Relaxed crystal structures

K4Au3F13 (P4/m), relaxed in r2SCAN:
{"group": "P4/m", "cell": {"a": 9.553, "c": 3.686}, "sites": [["K", "4k", 0.1629, 0.2055, 0.5], ["Au", "2e", 0, 0.5, 0], ["Au", "1d", 0.5, 0.5, 0.5], ["F", "1a", 0, 0, 0], ["F", "4j", 0.3104, 0.0705, 0], ["F", "4j", 0.4067, 0.8222, 0], ["F", "4k", 0.4066, 0.3206, 0.5]]}

BaAuF5 (Cmme), relaxed in r2SCAN:
{"group": "Cmme", "cell": {"a": 5.996, "b": 6.633, "c": 11.882}, "sites": [["Ba", "4g", 0, 0.25, 0.1185], ["Au", "4g", 0, 0.75, 0.3211], ["F", "4a", 0.25, 0, 0], ["F", "4g", 0, 0.75, 0.1534], ["F", "4g", 0, 0.75, 0.4789], ["F", "8m", 0, 0.4583, 0.3115]]}

Cs2AuF5 (C2/m), relaxed in r2SCAN:
{"group": "C2/m", "cell": {"a": 6.436, "b": 5.47, "c": 10.581, "beta": 113.74}, "sites": [["Cs", "4i", 0.7197, 0, 0.3189], ["Au", "2a", 0, 0, 0], ["F", "2d", 0, 0.5, 0.5], ["F", "4i", 0.1591, 0, 0.1994], ["F", "4i", 0.7141, 0, 0.0191]]}

Cs3Au2F9 (C2/m), relaxed in r2SCAN:
{"group": "C2/m", "cell": {"a": 6.592, "b": 5.356, "c": 16.894, "beta": 106.49}, "sites": [["Cs", "2a", 0, 0, 0], ["Cs", "4i", 0.2623, 0, 0.3932], ["Au", "4i", 0.6272, 0, 0.1967], ["F", "2c", 0, 0, 0.5], ["F", "4i", 0.7848, 0, 0.3125], ["F", "4i", 0.469, 0, 0.081], ["F", "4i", 0.3693, 0, 0.2296], ["F", "4i", 0.8849, 0, 0.1637]]}

Cs4Au3F13 (C2/m), relaxed in r2SCAN:
{"group": "C2/m", "cell": {"a": 6.592, "b": 5.436, "c": 22.995, "beta": 102.37}, "sites": [["Cs", "4i", 0.5924, 0, 0.1416], ["Cs", "4i", 0.779, 0, 0.4228], ["Au", "2a", 0, 0, 0], ["Au", "4i", 0.1807, 0, 0.2824], ["F", "2d", 0, 0.5, 0.5], ["F", "4i", 0.1388, 0, 0.0832], ["F", "4i", 0.7371, 0, 0.0244], ["F", "4i", 0.312, 0, 0.3662], ["F", "4i", 0.049, 0, 0.1986], ["F", "4i", 0.9136, 0, 0.3043], ["F", "4i", 0.4476, 0, 0.2603]]}

Cs4Au3F13 (C2), relaxed in r2SCAN:
{"group": "C2", "cell": {"a": 6.594, "b": 5.72, "c": 22.108, "beta": 96.78}, "sites": [["Cs", "4c", 0.07, 0, 0.1449], ["Cs", "4c", 0.2287, 0.0025, 0.4171], ["Au", "2a", 0, 0.4999, 0], ["Au", "4c", 0.1602, 0.5021, 0.2839], ["F", "2b", 0, 0.2335, 0.5], ["F", "4c", 0.0449, 0.0013, 0.707], ["F", "4c", 0.0488, 0.4999, 0.9155], ["F", "4c", 0.135, 0.5025, 0.7265], ["F", "4c", 0.157, 0.4996, 0.1964], ["F", "4c", 0.1647, 0.5048, 0.3717], ["F", "4c", 0.2099, 0.9999, 0.974]]}

Cs3AuF6 (C2/m), relaxed in PBEsol:
{"group": "C2/m", "cell": {"a": 7.33, "b": 4.708, "c": 13.3, "beta": 87.92}, "sites": [["Cs", "4i", 0.6851, 0, 0.2585], ["Cs", "2c", 0, 0, 0.5], ["Au", "2a", 0, 0, 0], ["F", "4i", 0.3424, 0, 0.3788], ["F", "4i", 0.0572, 0, 0.1416], ["F", "4i", 0.7475, 0, 0.0459]]}

Cs3AuF6 (C2/m), relaxed in r2SCAN:
{"group": "C2/m", "cell": {"a": 7.209, "b": 4.761, "c": 27.033, "beta": 89.04}, "sites": [["Cs", "2a", 0, 0, 0], ["Cs", "4i", 0.3714, 0, 0.2565], ["Cs", "4i", 0.6853, 0, 0.3782], ["Cs", "2c", 0, 0, 0.5], ["Au", "4i", 0.6847, 0, 0.1284], ["F", "4i", 0.0282, 0, 0.3172], ["F", "4i", 0.3428, 0, 0.4391], ["F", "4i", 0.7464, 0, 0.1982], ["F", "4i", 0.6235, 0, 0.0585], ["F", "4i", 0.4278, 0, 0.1501], ["F", "4i", 0.9416, 0, 0.1069]]}

Cs4Au3F13 (I-4m2), relaxed in r2SCAN:
{"group": "I-4m2", "cell": {"a": 6.214, "c": 25.158}, "sites": [["Cs", "4e", 0, 0, 0.2502], ["Cs", "4f", 0, 0.5, 0.5834], ["Au", "2a", 0, 0, 0], ["Au", "4f", 0, 0.5, 0.1517], ["F", "2c", 0, 0.5, 0.25], ["F", "8g", 0.219, 0.219, 0], ["F", "16j", 0.2204, 0.2783, 0.154]]}

Cs4Au3F13 (C2), relaxed in PBEsol:
{"group": "C2", "cell": {"a": 6.715, "b": 5.758, "c": 21.719, "beta": 96.56}, "sites": [["Cs", "4c", 0.0695, 0, 0.1454], ["Cs", "4c", 0.2304, 0.0002, 0.4184], ["Au", "2a", 0, 0.4998, 0], ["Au", "4c", 0.1594, 0.5021, 0.2846], ["F", "2b", 0, 0.2311, 0.5], ["F", "4c", 0.0517, 0.0011, 0.7015], ["F", "4c", 0.0621, 0.4997, 0.9154], ["F", "4c", 0.1296, 0.5025, 0.7303], ["F", "4c", 0.1714, 0.4995, 0.1963], ["F", "4c", 0.1489, 0.5048, 0.3732], ["F", "4c", 0.2189, 0.9998, 0.9695]]}

K3Au2F9 (C2/m), relaxed in PBEsol:
{"group": "C2/m", "cell": {"a": 12.268, "b": 8.07, "c": 5.73, "beta": 114.92}, "sites": [["K", "2a", 0, 0, 0], ["K", "4i", 0.2568, 0, 0.775], ["Au", "4h", 0, 0.3061, 0.5], ["F", "2c", 0, 0, 0.5], ["F", "8j", 0.0936, 0.2959, 0.2991], ["F", "8j", 0.1478, 0.3003, 0.8116]]}

CsAu2F7 (C2/c), relaxed in r2SCAN:
{"group": "C2/c", "cell": {"a": 6.531, "b": 5.625, "c": 19.607, "beta": 89.66}, "sites": [["Cs", "4a", 0, 0, 0], ["Au", "8f", 0.4638, 0.0695, 0.156], ["F", "4e", 0, 0.694, 0.25], ["F", "8f", 0.4275, 0.9869, 0.062], ["F", "8f", 0.1717, 0.0731, 0.1674], ["F", "8f", 0.7555, 0.0675, 0.1396]]}

K4Au3F13 (C2/m), relaxed in r2SCAN:
{"group": "C2/m", "cell": {"a": 11.591, "b": 11.785, "c": 5.478, "beta": 91.91}, "sites": [["K", "4g", 0, 0.2316, 0], ["K", "4i", 0.2364, 0, 0.9817], ["Au", "2c", 0, 0, 0.5], ["Au", "4f", 0.25, 0.25, 0.5], ["F", "2a", 0, 0, 0], ["F", "4h", 0, 0.1647, 0.5], ["F", "4i", 0.1669, 0, 0.4829], ["F", "8j", 0.1532, 0.3445, 0.2901], ["F", "8j", 0.1852, 0.3158, 0.7877]]}

Cs2AuF5 (C2/m), relaxed in r2SCAN:
{"group": "C2/m", "cell": {"a": 15.822, "b": 5.875, "c": 9.115, "beta": 123.33}, "sites": [["Cs", "2a", 0, 0, 0], ["Cs", "2c", 0, 0, 0.5], ["Cs", "4i", 0.3468, 0, 0.1133], ["Au", "4i", 0.319, 0, 0.5838], ["F", "4i", 0.1298, 0, 0.8777], ["F", "4i", 0.2057, 0, 0.3416], ["F", "4i", 0.2266, 0, 0.6589], ["F", "4i", 0.4144, 0, 0.5129], ["F", "4i", 0.4318, 0, 0.8262]]}
